Relaxed structures: Im-3m W(110) on I41/amd HfSiO4(110)

8 cells of W(110) on 2 of HfSiO4(110), with [1-1-1] along [1-1-1]; the film is strained by +0.8% and −2.8% in the plane and +0.9% along its normal. The learned potential PET-MAD placed the film on the substrate, for up to three pairs of terminations. DFT then relaxed up to 6 Å on each side of the interface, with the rest of the substrate held and the rest of the film rigid, and the same atoms of each slab alone.

The interface (Hf16O64Si16W48), relaxed in r2SCAN+rVV10:
144
Lattice="5.5123 0 0 0.9373 10.0304 0 0 0 44.8" pbc="T T F"
O 4.168 1.078 6.849
O 4.587 3.926 6.834
O 1.88 6.093 6.849
O 2.3 8.941 6.834
Si 4.37 2.507 7.631
Si 2.082 7.522 7.631
Hf 5.979 5.013 7.892
Hf 3.692 10.029 7.892
O 3.02 2.213 8.583
O 5.704 2.814 8.601
O 0.733 7.228 8.583
O 3.417 7.83 8.601
O 1.317 0.427 9.277
O 1.898 4.593 9.287
O 4.542 5.442 9.277
O 5.123 9.609 9.287
Si 5.511 0.001 10.132
Hf 1.612 2.509 10.099
Si 3.224 5.016 10.132
Hf 4.837 7.524 10.099
O 5.381 1.361 10.989
O 3.36 3.653 10.983
O 3.093 6.377 10.989
O 1.073 8.668 10.983
O 2.62 1.363 11.576
O 0.606 3.65 11.579
O 5.845 6.379 11.576
O 3.83 8.666 11.579
Si 2.756 0 12.441
Hf 4.368 2.508 12.441
Si 0.469 5.015 12.441
Hf 2.081 7.523 12.441
O 4.06 0.442 13.299
O 4.677 4.574 13.299
O 1.773 5.457 13.299
O 2.389 9.589 13.299
O 0.308 2.066 13.902
O 2.916 2.949 13.902
O 3.533 7.081 13.902
O 6.141 7.965 13.902
Hf 0 0 14.76
Si 1.612 2.508 14.76
Hf 3.225 5.015 14.76
Si 4.837 7.523 14.76
O 1.752 1.138 15.617
O 1.473 3.877 15.617
O 4.976 6.153 15.617
O 4.698 8.893 15.617
O 4.508 1.138 16.22
O 4.229 3.877 16.22
O 2.22 6.153 16.22
O 1.942 8.893 16.22
Hf 2.756 0 17.078
Si 4.368 2.508 17.078
Hf 0.469 5.015 17.078
Si 2.081 7.523 17.078
O 3.064 2.066 17.936
O 5.672 2.949 17.936
O 0.777 7.081 17.936
O 3.385 7.965 17.936
O 1.304 0.442 18.538
O 1.921 4.574 18.538
O 4.529 5.457 18.538
O 5.146 9.589 18.538
Si 0 0 19.396
Hf 1.612 2.508 19.396
Si 3.225 5.015 19.396
Hf 4.837 7.523 19.396
O 5.364 1.371 20.248
O 1.086 8.66 20.248
O 3.367 3.651 20.257
O 3.083 6.379 20.257
O 2.596 1.365 20.877
O 0.613 3.653 20.868
O 5.836 6.378 20.867
O 3.854 8.666 20.877
Si 2.756 0 21.746
Hf 4.358 2.501 21.716
Si 0.469 5.015 21.732
Hf 2.092 7.53 21.716
O 4.061 0.472 22.587
O 4.713 4.55 22.627
O 1.738 5.481 22.627
O 2.389 9.559 22.587
O 2.869 3.022 23.144
O 3.58 7.009 23.144
O 0.263 2.079 23.184
O 6.187 7.952 23.184
Si 1.593 2.503 23.998
Hf 3.225 5.015 24.01
Si 4.857 7.528 23.998
Hf 0 0 24.076
O 1.843 1.071 24.7
O 4.607 8.96 24.699
O 1.435 3.827 24.967
O 5.016 6.204 24.967
W 5.489 3.682 26.728
W 0.962 6.351 26.728
W 1.833 1.165 26.763
W 2.814 3.765 26.752
W 3.637 6.268 26.752
W 4.618 8.869 26.762
W 4.607 1.307 26.901
W 1.844 8.726 26.901
W 0.001 0.002 29.046
W 0.922 2.522 29.005
W 3.658 2.513 29.031
W 1.843 5.017 28.97
W 4.608 5.017 28.97
W 2.793 7.52 29.031
W 5.529 7.512 29.005
W 2.757 0.002 29.061
W 1.837 1.256 31.285
W 4.596 1.26 31.283
W 2.76 3.768 31.269
W 5.519 3.764 31.26
W 0.932 6.269 31.259
W 3.691 6.266 31.269
W 1.855 8.773 31.283
W 4.614 8.777 31.285
W 0.001 0.002 33.527
W 2.757 0.002 33.527
W 0.924 2.509 33.527
W 3.68 2.509 33.527
W 1.848 5.017 33.527
W 4.604 5.017 33.527
W 2.771 7.524 33.527
W 5.527 7.524 33.527
W 1.842 1.254 35.771
W 4.599 1.254 35.771
W 2.766 3.762 35.771
W 5.522 3.762 35.771
W 0.933 6.269 35.771
W 3.689 6.269 35.771
W 1.856 8.777 35.771
W 4.613 8.777 35.771
W 0.927 2.506 37.944
W 3.683 2.506 37.944
W 1.851 5.014 37.944
W 4.607 5.014 37.944
W 2.774 7.521 37.944
W 5.53 7.521 37.944
W 0.941 10.029 37.944
W 3.697 10.029 37.944

The strained slab of Im-3m W(110) alone (W48), relaxed in r2SCAN+rVV10:
48
Lattice="5.5123 0 0 0.9373 10.0304 0 0 0 25.6" pbc="T T F"
W 1.84 1.257 7.224
W 4.595 1.257 7.224
W 2.763 3.765 7.224
W 5.519 3.765 7.224
W 0.93 6.272 7.224
W 3.686 6.272 7.224
W 1.853 8.78 7.224
W 4.61 8.78 7.224
W 2.755 0.004 9.41
W 5.511 0.004 9.41
W 0.922 2.512 9.41
W 3.678 2.512 9.41
W 1.845 5.019 9.41
W 4.602 5.019 9.41
W 2.769 7.527 9.41
W 5.525 7.527 9.41
W 1.838 1.258 11.678
W 4.594 1.258 11.678
W 2.761 3.766 11.678
W 5.518 3.766 11.678
W 0.929 6.273 11.678
W 3.685 6.273 11.678
W 1.852 8.781 11.678
W 4.608 8.781 11.678
W 2.754 0.004 13.929
W 5.51 0.004 13.929
W 0.921 2.512 13.929
W 3.678 2.512 13.929
W 1.845 5.02 13.929
W 4.601 5.02 13.929
W 2.768 7.527 13.929
W 5.524 7.527 13.929
W 1.84 1.257 16.173
W 4.596 1.257 16.173
W 2.763 3.765 16.173
W 5.519 3.765 16.173
W 0.93 6.272 16.173
W 3.686 6.272 16.173
W 1.853 8.78 16.173
W 4.61 8.78 16.173
W 0.001 0.001 18.346
W 2.757 0.001 18.346
W 0.924 2.509 18.346
W 3.68 2.509 18.346
W 1.848 5.017 18.346
W 4.604 5.017 18.346
W 2.771 7.524 18.346
W 5.527 7.524 18.346
